Relaxed structures from a DFT study of the Al adatom on Al/Ru-terminated Os2Al3-type Ru2Al3(112)

They can include metastable forms and reference structures, such as a clean host or a free molecule. Learned potentials proposed many of the starting structures, and made any amorphous part.

The clean face (14 Al and 9 Ru atoms), relaxed in r2SCAN with the first 10 atoms held:
23
Lattice="4.3516 0 0 0 7.467 0 0 0 24" pbc="T T F"
Al 0 7.354 6.5
Ru 2.176 1.09 6.867
Al 0 2.536 7.307
Ru 2.176 3.982 7.748
Al 0 5.186 8.114
Al 2.176 6.72 8.581
Ru 0 0.456 8.948
Al 2.176 1.902 9.389
Ru 0 3.348 9.829
Al 2.176 4.552 10.196
Al 0 6.082 10.641
Ru 2.176 7.288 11.012
Al 0 1.279 11.486
Ru 2.176 2.739 11.921
Al 0 3.943 12.265
Al 2.176 5.423 12.735
Ru 0 6.63 13.054
Al 2.176 0.64 13.516
Ru 0 2.109 13.99
Al 2.176 3.295 14.492
Al 0 4.74 14.87
Ru 2.176 6.047 15.118
Al 0 0.028 15.378

A slab (56 Al and 36 Ru atoms), relaxed in r2SCAN with the first 40 atoms held:
92
Lattice="8.7033 -7.467 0 8.7033 7.467 0 0 0 24" pbc="T T F"
Al 4.352 -0.114 6.5
Al 8.703 -0.113 6.5
Al 13.055 -0.113 6.5
Al 8.703 7.354 6.5
Ru 2.176 1.09 6.867
Ru 6.527 1.09 6.867
Ru 10.879 1.09 6.867
Ru 15.231 1.09 6.867
Al 8.703 -4.931 7.307
Al 4.352 2.536 7.307
Al 8.703 2.536 7.307
Al 13.055 2.536 7.307
Ru 6.527 -3.485 7.748
Ru 10.879 -3.485 7.748
Ru 6.527 3.982 7.748
Ru 10.879 3.982 7.748
Al 4.352 -2.281 8.114
Al 8.703 -2.281 8.114
Al 13.055 -2.281 8.114
Al 8.703 5.186 8.114
Al 2.176 -0.748 8.581
Al 6.527 -0.748 8.581
Al 10.879 -0.747 8.581
Al 15.231 -0.747 8.581
Ru 8.703 -7.011 8.948
Ru 4.352 0.456 8.948
Ru 8.703 0.456 8.948
Ru 13.055 0.456 8.948
Al 6.527 -5.565 9.389
Al 10.879 -5.565 9.389
Al 6.527 1.902 9.389
Al 10.879 1.902 9.389
Ru 8.703 -4.119 9.829
Ru 4.352 3.348 9.829
Ru 8.703 3.348 9.829
Ru 13.055 3.348 9.829
Al 6.527 -2.915 10.196
Al 10.879 -2.915 10.196
Al 6.527 4.552 10.196
Al 10.879 4.552 10.196
Al 4.352 -1.384 10.641
Al 8.703 -1.384 10.641
Al 13.055 -1.384 10.641
Al 8.703 6.083 10.641
Ru 2.176 -0.179 11.013
Ru 6.527 -0.179 11.013
Ru 10.879 -0.179 11.013
Ru 15.231 -0.179 11.013
Al 8.703 -6.188 11.485
Al 4.352 1.279 11.485
Al 8.703 1.279 11.485
Al 13.055 1.279 11.485
Ru 6.527 -4.727 11.922
Ru 10.879 -4.727 11.922
Ru 6.527 2.74 11.922
Ru 10.879 2.74 11.922
Al 4.352 -3.524 12.264
Al 8.703 -3.524 12.264
Al 13.055 -3.524 12.264
Al 8.703 3.943 12.264
Al 6.528 -2.044 12.736
Al 10.879 -2.044 12.736
Al 6.527 5.423 12.736
Al 10.879 5.423 12.736
Ru 4.352 -0.837 13.054
Ru 8.703 -0.837 13.054
Ru 13.055 -0.837 13.054
Ru 8.703 6.63 13.054
Al 2.176 0.641 13.517
Al 6.527 0.64 13.517
Al 10.879 0.64 13.517
Al 15.231 0.641 13.517
Ru 8.703 -5.357 13.991
Ru 4.352 2.11 13.991
Ru 8.703 2.11 13.991
Ru 13.055 2.11 13.991
Al 6.527 -4.175 14.494
Al 10.879 -4.175 14.494
Al 6.527 3.292 14.494
Al 10.879 3.292 14.494
Al 4.352 -2.726 14.869
Al 8.703 -2.726 14.869
Al 13.055 -2.726 14.869
Al 8.703 4.741 14.869
Ru 2.176 -1.42 15.119
Ru 6.527 -1.42 15.119
Ru 10.879 -1.42 15.119
Ru 15.231 -1.42 15.119
Al 8.703 -7.437 15.377
Al 4.352 0.03 15.377
Al 8.703 0.03 15.377
Al 13.055 0.03 15.377

A slab (57 Al and 36 Ru atoms), relaxed in r2SCAN with the first 40 atoms held:
93
Lattice="8.7033 -7.467 0 8.7033 7.467 0 0 0 24" pbc="T T F"
Al 4.352 -0.114 6.5
Al 8.703 -0.113 6.5
Al 13.055 -0.113 6.5
Al 8.703 7.354 6.5
Ru 2.176 1.09 6.867
Ru 6.527 1.09 6.867
Ru 10.879 1.09 6.867
Ru 15.231 1.09 6.867
Al 8.703 -4.931 7.307
Al 4.352 2.536 7.307
Al 8.703 2.536 7.307
Al 13.055 2.536 7.307
Ru 6.527 -3.485 7.748
Ru 10.879 -3.485 7.748
Ru 6.527 3.982 7.748
Ru 10.879 3.982 7.748
Al 4.352 -2.281 8.114
Al 8.703 -2.281 8.114
Al 13.055 -2.281 8.114
Al 8.703 5.186 8.114
Al 2.176 -0.748 8.581
Al 6.527 -0.748 8.581
Al 10.879 -0.747 8.581
Al 15.231 -0.747 8.581
Ru 8.703 -7.011 8.948
Ru 4.352 0.456 8.948
Ru 8.703 0.456 8.948
Ru 13.055 0.456 8.948
Al 6.527 -5.565 9.389
Al 10.879 -5.565 9.389
Al 6.527 1.902 9.389
Al 10.879 1.902 9.389
Ru 8.703 -4.119 9.829
Ru 4.352 3.348 9.829
Ru 8.703 3.348 9.829
Ru 13.055 3.348 9.829
Al 6.527 -2.915 10.196
Al 10.879 -2.915 10.196
Al 6.527 4.552 10.196
Al 10.879 4.552 10.196
Al 4.36 -1.387 10.647
Al 8.702 -1.387 10.645
Al 13.057 -1.387 10.645
Al 8.695 6.08 10.647
Ru 2.176 -0.195 10.977
Ru 6.527 -0.174 11.015
Ru 10.879 -0.161 11.001
Ru 15.232 -0.174 11.015
Al 8.701 -6.185 11.496
Al 4.354 1.282 11.497
Al 8.699 1.285 11.484
Al 13.059 1.285 11.484
Ru 6.546 -4.731 11.94
Ru 10.879 -4.721 11.914
Ru 6.508 2.736 11.94
Ru 10.879 2.75 11.921
Al 4.359 -3.525 12.27
Al 8.71 -3.524 12.296
Al 13.048 -3.524 12.296
Al 8.696 3.942 12.27
Al 6.531 -2.039 12.73
Al 10.879 -1.978 12.705
Al 6.524 5.428 12.73
Al 10.879 5.406 12.757
Ru 4.353 -0.834 13.067
Ru 8.694 -0.819 13.051
Ru 13.065 -0.819 13.05
Ru 8.701 6.633 13.067
Al 2.176 0.588 13.314
Al 6.499 0.651 13.541
Al 10.879 0.668 13.489
Al 15.259 0.651 13.54
Ru 8.693 2.108 13.993
Ru 13.065 2.108 13.993
Ru 8.792 -5.351 14.091
Ru 4.263 2.116 14.091
Al 10.879 -4.002 14.399
Al 6.549 -4.175 14.499
Al 6.505 3.292 14.499
Al 10.879 3.274 14.492
Al 4.33 -2.736 14.884
Al 8.704 -2.676 14.905
Al 13.054 -2.676 14.905
Al 8.725 4.731 14.884
Ru 6.524 -1.444 15.116
Ru 15.234 -1.443 15.116
Ru 10.879 -1.345 15.098
Ru 2.176 -1.324 15.157
Al 4.432 -0.042 15.439
Al 8.639 0.043 15.384
Al 13.119 0.043 15.384
Al 17.327 -0.043 15.439
Al 2.176 1.248 15.769

A slab (57 Al and 36 Ru atoms), relaxed in r2SCAN with the first 40 atoms held:
93
Lattice="8.7033 -7.467 0 8.7033 7.467 0 0 0 24" pbc="T T F"
Al 4.352 -0.114 6.5
Al 8.703 -0.113 6.5
Al 13.055 -0.113 6.5
Al 8.703 7.354 6.5
Ru 2.176 1.09 6.867
Ru 6.527 1.09 6.867
Ru 10.879 1.09 6.867
Ru 15.231 1.09 6.867
Al 8.703 -4.931 7.307
Al 4.352 2.536 7.307
Al 8.703 2.536 7.307
Al 13.055 2.536 7.307
Ru 6.527 -3.485 7.748
Ru 10.879 -3.485 7.748
Ru 6.527 3.982 7.748
Ru 10.879 3.982 7.748
Al 4.352 -2.281 8.114
Al 8.703 -2.281 8.114
Al 13.055 -2.281 8.114
Al 8.703 5.186 8.114
Al 2.176 -0.748 8.581
Al 6.527 -0.748 8.581
Al 10.879 -0.747 8.581
Al 15.231 -0.747 8.581
Ru 8.703 -7.011 8.948
Ru 4.352 0.456 8.948
Ru 8.703 0.456 8.948
Ru 13.055 0.456 8.948
Al 6.527 -5.565 9.389
Al 10.879 -5.565 9.389
Al 6.527 1.902 9.389
Al 10.879 1.902 9.389
Ru 8.703 -4.119 9.829
Ru 4.352 3.348 9.829
Ru 8.703 3.348 9.829
Ru 13.055 3.348 9.829
Al 6.527 -2.915 10.196
Al 10.879 -2.915 10.196
Al 6.527 4.552 10.196
Al 10.879 4.552 10.196
Al 4.352 -1.385 10.638
Al 8.703 6.082 10.638
Al 8.704 -1.382 10.652
Al 13.054 -1.382 10.652
Ru 2.176 -0.177 11.01
Ru 6.53 -0.179 11.016
Ru 10.879 -0.176 11.012
Ru 15.228 -0.179 11.016
Al 8.704 -6.189 11.479
Al 4.35 1.278 11.479
Al 8.705 1.28 11.492
Al 13.053 1.28 11.492
Ru 6.529 -4.73 11.919
Ru 10.879 -4.72 11.928
Ru 6.525 2.737 11.919
Ru 10.879 2.741 11.92
Al 4.354 -3.519 12.261
Al 8.697 -3.532 12.278
Al 13.06 -3.532 12.278
Al 8.7 3.948 12.261
Al 10.879 -2.06 12.678
Al 6.532 -2.04 12.738
Al 6.523 5.427 12.738
Al 10.879 5.42 12.737
Ru 4.349 -0.839 13.045
Ru 8.705 6.629 13.045
Ru 8.719 -0.836 13.084
Ru 13.038 -0.836 13.084
Al 2.175 0.637 13.518
Al 6.534 0.644 13.527
Al 15.224 0.644 13.527
Al 10.879 0.663 13.518
Ru 8.699 -5.379 13.983
Ru 4.355 2.088 13.983
Ru 8.699 2.127 13.991
Ru 13.059 2.127 13.991
Al 6.533 -4.174 14.495
Al 10.879 -4.204 14.521
Al 6.521 3.293 14.494
Al 10.879 3.288 14.502
Al 8.697 -2.751 14.902
Al 13.061 -2.751 14.902
Al 4.354 -2.728 14.86
Al 8.7 4.739 14.86
Ru 10.879 -1.462 15.097
Ru 2.175 -1.419 15.118
Ru 6.525 -1.416 15.113
Ru 15.232 -1.416 15.113
Al 8.698 -7.449 15.374
Al 4.356 0.018 15.374
Al 8.718 0.052 15.395
Al 13.04 0.053 15.395
Al 10.879 -0.738 17.257

A slab (57 Al and 36 Ru atoms), relaxed in r2SCAN with the first 40 atoms held:
93
Lattice="8.7033 -7.467 0 8.7033 7.467 0 0 0 24" pbc="T T F"
Al 4.352 -0.114 6.5
Al 8.703 -0.113 6.5
Al 13.055 -0.113 6.5
Al 8.703 7.354 6.5
Ru 2.176 1.09 6.867
Ru 6.527 1.09 6.867
Ru 10.879 1.09 6.867
Ru 15.231 1.09 6.867
Al 8.703 -4.931 7.307
Al 4.352 2.536 7.307
Al 8.703 2.536 7.307
Al 13.055 2.536 7.307
Ru 6.527 -3.485 7.748
Ru 10.879 -3.485 7.748
Ru 6.527 3.982 7.748
Ru 10.879 3.982 7.748
Al 4.352 -2.281 8.114
Al 8.703 -2.281 8.114
Al 13.055 -2.281 8.114
Al 8.703 5.186 8.114
Al 2.176 -0.748 8.581
Al 6.527 -0.748 8.581
Al 10.879 -0.747 8.581
Al 15.231 -0.747 8.581
Ru 8.703 -7.011 8.948
Ru 4.352 0.456 8.948
Ru 8.703 0.456 8.948
Ru 13.055 0.456 8.948
Al 6.527 -5.565 9.389
Al 10.879 -5.565 9.389
Al 6.527 1.902 9.389
Al 10.879 1.902 9.389
Ru 8.703 -4.119 9.829
Ru 4.352 3.348 9.829
Ru 8.703 3.348 9.829
Ru 13.055 3.348 9.829
Al 6.527 -2.915 10.196
Al 10.879 -2.915 10.196
Al 6.527 4.552 10.196
Al 10.879 4.552 10.196
Al 4.351 -1.387 10.641
Al 8.704 -1.385 10.639
Al 13.055 -1.383 10.641
Al 8.702 6.082 10.64
Ru 2.174 -0.177 11.014
Ru 6.529 -0.177 11.014
Ru 10.879 -0.177 11.012
Ru 15.23 -0.177 11.012
Al 4.351 1.264 11.429
Al 8.702 -6.19 11.488
Al 8.704 1.277 11.488
Al 13.055 1.288 11.477
Ru 6.529 -4.726 11.921
Ru 10.893 -4.731 11.94
Ru 6.513 2.736 11.94
Ru 10.877 2.741 11.921
Al 4.351 -3.522 12.261
Al 8.705 -3.522 12.269
Al 13.054 -3.519 12.275
Al 8.701 3.945 12.269
Al 6.525 -2.047 12.729
Al 10.884 -2.028 12.735
Al 6.522 5.439 12.734
Al 10.881 5.42 12.729
Ru 4.351 -0.828 13.063
Ru 8.705 -0.847 13.052
Ru 13.054 -0.809 13.053
Ru 8.7 6.621 13.052
Al 2.151 0.619 13.524
Al 6.551 0.619 13.524
Al 10.868 0.651 13.517
Al 15.24 0.651 13.517
Ru 8.71 -5.359 13.993
Ru 4.351 2.038 13.97
Ru 8.695 2.108 13.993
Ru 13.054 2.124 13.984
Al 6.535 -4.175 14.491
Al 10.876 -4.144 14.463
Al 6.529 3.323 14.463
Al 10.87 3.292 14.491
Al 4.351 -2.764 14.881
Al 8.711 -2.734 14.883
Al 13.054 -2.57 14.875
Al 8.695 4.734 14.883
Ru 6.535 -1.45 15.115
Ru 2.167 -1.45 15.115
Ru 10.869 -1.401 15.12
Ru 15.239 -1.402 15.12
Al 4.351 -0.108 15.427
Al 0.035 0.024 15.38
Al 8.666 0.024 15.38
Al 13.055 0.093 15.382
Al 4.351 2.559 16.288

A slab (57 Al and 36 Ru atoms), relaxed in r2SCAN with the first 40 atoms held:
93
Lattice="8.7033 -7.467 0 8.7033 7.467 0 0 0 24" pbc="T T F"
Al 4.352 -0.114 6.5
Al 8.703 -0.113 6.5
Al 13.055 -0.113 6.5
Al 8.703 7.354 6.5
Ru 2.176 1.09 6.867
Ru 6.527 1.09 6.867
Ru 10.879 1.09 6.867
Ru 15.231 1.09 6.867
Al 8.703 -4.931 7.307
Al 4.352 2.536 7.307
Al 8.703 2.536 7.307
Al 13.055 2.536 7.307
Ru 6.527 -3.485 7.748
Ru 10.879 -3.485 7.748
Ru 6.527 3.982 7.748
Ru 10.879 3.982 7.748
Al 4.352 -2.281 8.114
Al 8.703 -2.281 8.114
Al 13.055 -2.281 8.114
Al 8.703 5.186 8.114
Al 2.176 -0.748 8.581
Al 6.527 -0.748 8.581
Al 10.879 -0.747 8.581
Al 15.231 -0.747 8.581
Ru 8.703 -7.011 8.948
Ru 4.352 0.456 8.948
Ru 8.703 0.456 8.948
Ru 13.055 0.456 8.948
Al 6.527 -5.565 9.389
Al 10.879 -5.565 9.389
Al 6.527 1.902 9.389
Al 10.879 1.902 9.389
Ru 8.703 -4.119 9.829
Ru 4.352 3.348 9.829
Ru 8.703 3.348 9.829
Ru 13.055 3.348 9.829
Al 6.527 -2.915 10.196
Al 10.879 -2.915 10.196
Al 6.527 4.552 10.196
Al 10.879 4.552 10.196
Al 4.353 -1.385 10.64
Al 8.703 -1.383 10.641
Al 13.054 -1.385 10.639
Al 8.703 6.081 10.641
Ru 2.178 -0.177 11.014
Ru 6.528 -0.177 11.012
Ru 10.879 -0.177 11.011
Ru 15.229 -0.177 11.014
Al 8.703 -6.203 11.429
Al 4.352 1.278 11.488
Al 8.704 1.288 11.477
Al 13.054 1.277 11.488
Ru 6.542 -4.731 11.94
Ru 10.865 -4.731 11.94
Ru 6.526 2.741 11.921
Ru 10.881 2.741 11.921
Al 4.354 -3.522 12.269
Al 8.703 -3.519 12.275
Al 13.053 -3.522 12.269
Al 8.704 3.945 12.261
Al 6.533 -2.028 12.734
Al 10.874 -2.028 12.735
Al 6.53 5.42 12.73
Al 10.877 5.42 12.73
Ru 4.354 -0.846 13.052
Ru 8.703 -0.809 13.053
Ru 13.053 -0.847 13.052
Ru 8.704 6.639 13.063
Al 2.2 0.619 13.524
Al 15.207 0.619 13.524
Al 6.517 0.651 13.518
Al 10.889 0.651 13.517
Ru 8.704 -5.429 13.969
Ru 4.344 2.107 13.992
Ru 8.704 2.124 13.985
Ru 13.063 2.107 13.993
Al 6.526 -4.144 14.463
Al 10.881 -4.144 14.463
Al 6.519 3.292 14.491
Al 10.888 3.292 14.491
Al 4.36 -2.734 14.883
Al 13.047 -2.734 14.883
Al 8.704 -2.571 14.875
Al 8.704 4.703 14.881
Ru 2.184 -1.45 15.116
Ru 15.223 -1.45 15.116
Ru 6.519 -1.402 15.12
Ru 10.889 -1.402 15.121
Al 4.316 0.025 15.38
Al 13.091 0.024 15.38
Al 8.704 0.093 15.382
Al 8.704 7.359 15.427
Al 8.701 -4.909 16.286

A slab (57 Al and 36 Ru atoms), relaxed in r2SCAN with the first 40 atoms held:
93
Lattice="8.7033 -7.467 0 8.7033 7.467 0 0 0 24" pbc="T T F"
Al 4.352 -0.114 6.5
Al 8.703 -0.113 6.5
Al 13.055 -0.113 6.5
Al 8.703 7.354 6.5
Ru 2.176 1.09 6.867
Ru 6.527 1.09 6.867
Ru 10.879 1.09 6.867
Ru 15.231 1.09 6.867
Al 8.703 -4.931 7.307
Al 4.352 2.536 7.307
Al 8.703 2.536 7.307
Al 13.055 2.536 7.307
Ru 6.527 -3.485 7.748
Ru 10.879 -3.485 7.748
Ru 6.527 3.982 7.748
Ru 10.879 3.982 7.748
Al 4.352 -2.281 8.114
Al 8.703 -2.281 8.114
Al 13.055 -2.281 8.114
Al 8.703 5.186 8.114
Al 2.176 -0.748 8.581
Al 6.527 -0.748 8.581
Al 10.879 -0.747 8.581
Al 15.231 -0.747 8.581
Ru 8.703 -7.011 8.948
Ru 4.352 0.456 8.948
Ru 8.703 0.456 8.948
Ru 13.055 0.456 8.948
Al 6.527 -5.565 9.389
Al 10.879 -5.565 9.389
Al 6.527 1.902 9.389
Al 10.879 1.902 9.389
Ru 8.703 -4.119 9.829
Ru 4.352 3.348 9.829
Ru 8.703 3.348 9.829
Ru 13.055 3.348 9.829
Al 6.527 -2.915 10.196
Al 10.879 -2.915 10.196
Al 6.527 4.552 10.196
Al 10.879 4.552 10.196
Al 4.353 -1.387 10.645
Al 8.695 -1.387 10.647
Al 13.063 -1.387 10.647
Al 8.702 6.08 10.645
Ru 2.176 -0.161 11.001
Ru 6.528 -0.174 11.015
Ru 10.879 -0.195 10.977
Ru 15.23 -0.174 11.015
Al 8.699 -6.182 11.485
Al 4.356 1.285 11.485
Al 8.701 1.282 11.497
Al 13.057 1.282 11.497
Ru 6.508 -4.731 11.94
Ru 10.879 -4.717 11.921
Ru 6.546 2.736 11.94
Ru 10.879 2.746 11.914
Al 4.344 -3.524 12.296
Al 8.696 -3.525 12.27
Al 13.062 -3.525 12.27
Al 8.71 3.943 12.296
Al 6.524 -2.04 12.73
Al 6.531 5.428 12.73
Al 10.879 5.489 12.705
Al 10.879 -2.061 12.757
Ru 4.361 -0.819 13.051
Ru 8.701 -0.834 13.067
Ru 13.057 -0.833 13.067
Ru 8.694 6.649 13.051
Al 10.879 0.588 13.314
Al 2.175 0.668 13.49
Al 6.555 0.651 13.54
Al 15.203 0.651 13.541
Ru 8.693 -5.359 13.992
Ru 4.362 2.108 13.993
Ru 8.791 2.116 14.091
Ru 12.965 2.117 14.091
Al 10.878 3.464 14.399
Al 6.505 -4.176 14.5
Al 10.879 -4.193 14.491
Al 6.549 3.293 14.499
Al 4.35 -2.676 14.905
Al 8.725 -2.736 14.884
Al 13.033 -2.736 14.885
Al 8.704 4.791 14.905
Ru 6.531 -1.443 15.116
Ru 15.227 -1.443 15.116
Ru 2.175 -1.345 15.099
Ru 10.879 -1.324 15.157
Al 4.414 0.042 15.384
Al 8.624 -0.043 15.439
Al 13.135 -0.042 15.439
Al 17.342 0.044 15.384
Al 10.879 1.248 15.768
